Relaxed point defects in ReTi2Cu6Te4Se8Cs3 (P1)

Each is one defect in a periodic cell, named by the atoms that it adds and removes. Nearby atoms may have rearranged, and its site needn't be the most stable one. Unless it was free, the lattice is the bulk crystal's, which may come from another functional.

One Cu vacancy (Cs9Cu17Re3Se24Te12Ti6, net moment 0.9 μB), relaxed in r2SCAN:
71
Lattice="1.9979 10.0372 7.721 -10.2352 -2.033 7.8175 -8.2208 -16.1509 15.6215" pbc="T T T"
Cs -2.371 0.219 3.87
Te -4.186 -2.095 6.364
Se -4.165 2.009 6.422
Se -4.177 -6.07 6.58
Se 0.071 6.16 6.793
Re -2.124 -2.041 7.838
Cu -4.163 -0.005 7.786
Ti -6.16 -6.139 7.926
Cu -4.047 3.964 7.864
Cu -4.217 -4.067 7.956
Ti -2.033 6.014 8.074
Se -6.209 0.037 9.137
Te -2.087 0.081 9.224
Se -2.026 3.923 9.236
Se -6.121 -8.13 9.259
Se -6.298 -4.123 9.273
Cs -8.202 -6.486 11.628
Cs -4.118 5.439 11.646
Cs -4.411 -1.735 11.7
Cs -8.116 2.143 11.783
Te -6.189 7.986 13.889
Te -10.359 -4.125 14.097
Te -6.206 -4.132 14.084
Se -6.274 -0.059 14.208
Se -10.223 0.027 14.178
Se -6.092 3.862 14.219
Se -10.208 -8.09 14.341
Se -6.277 -8.08 14.281
Cu -10.316 -2.016 15.498
Cu -6.267 5.928 15.454
Ti -12.307 -12.117 15.639
Re -4.17 -4.105 15.61
Cu -6.234 -2.08 15.556
Ti -8.25 -0.064 15.564
Cu -14.341 -10.152 15.705
Cu -10.252 -10.118 15.73
Ti -8.221 -8.133 15.687
Cu -10.265 -6.094 15.709
Cu -6.26 -6.096 15.676
Cu -6.166 1.882 15.662
Cu -10.245 1.981 15.666
Te -8.621 5.728 16.391
Se -8.303 -2.062 16.9
Se -12.333 -14.111 16.986
Se -12.308 -10.175 17.046
Se -8.174 -10.147 16.98
Te -4.149 -1.98 16.994
Se -8.211 1.831 17.012
Te -8.186 -14.25 17.096
Se -8.254 -6.162 17.108
Te -12.344 -6.088 17.191
Cs -10.122 -8.621 19.482
Cs -6.48 -3.723 19.498
Cs -14.215 -11.892 19.712
Cs -10.167 0.129 19.654
Te -8.359 -6.108 21.802
Te -12.362 -6.2 21.929
Se -12.264 -2.068 21.946
Se -16.34 -14.132 21.983
Se -8.32 -2.048 22.034
Se -12.092 -10.138 22.156
Re -6.243 -6.148 23.163
Cu -16.418 -16.165 23.335
Cu -12.348 -4.081 23.305
Cu -8.274 -4.107 23.34
Ti -14.382 -14.134 23.38
Cu -16.412 -12.163 23.41
Cu -12.326 -8.161 23.564
Se -14.375 -12.175 24.751
Te -14.448 -8.143 24.967
Se -10.516 -8.293 25.166
